Relaxed structures from a DFT study of the gas-phase oxidative addition MoCp(CO)(NO) + SiH2Cl2 → Mo(SiH2Cl)CpCl(CO)(NO)

They can include metastable forms and fragments. Learned potentials proposed many of the starting structures.

A free molecule (6 C, 2 Cl, 7 H, 1 Mo, 1 N, 2 O and 1 Si atoms, singlet), relaxed in ωB97X-D3(BJ):
20
pbc="F F F"
Mo 0.26 -0.322 -0.502
C 1.504 -0.29 1.405
H 2.177 -1.105 1.666
C 1.86 0.914 0.709
H 2.843 1.151 0.301
C 0.713 1.73 0.619
H 0.647 2.685 0.097
C -0.376 1.052 1.249
H -1.372 1.454 1.42
C 0.125 -0.192 1.75
H -0.462 -0.933 2.291
C 1.734 -0.952 -1.824
O 2.528 -1.32 -2.542
Cl -0.324 0.923 -2.545
N -0.379 -1.984 -0.583
O -0.794 -3.067 -0.528
Si -2.167 0.101 -0.87
H -2.577 1.52 -0.856
H -2.713 -0.644 -2.019
Cl -3.225 -0.722 0.761

The reactants' complex (6 C, 2 Cl, 7 H, 1 Mo, 1 N, 2 O and 1 Si atoms, singlet), relaxed in ωB97X-D3(BJ):
20
pbc="F F F"
Mo 0.016 0.002 -0.631
C 0.034 1.58 1.059
H 0.931 2.171 1.243
C -1.041 1.923 0.187
H -1.123 2.831 -0.409
C -2.004 0.873 0.255
H -2.941 0.833 -0.3
C -1.53 -0.114 1.155
H -2.031 -1.045 1.419
C -0.263 0.32 1.657
H 0.338 -0.193 2.406
C -0.904 -0.525 -2.354
O -1.417 -0.826 -3.325
N 1.428 0.519 -1.595
O 2.362 0.883 -2.184
Cl 3.095 -0.559 1.277
Si 1.643 -1.601 0.203
H 0.056 -1.711 -0.839
H 2.434 -2.367 -0.78
Cl 0.917 -2.994 1.557
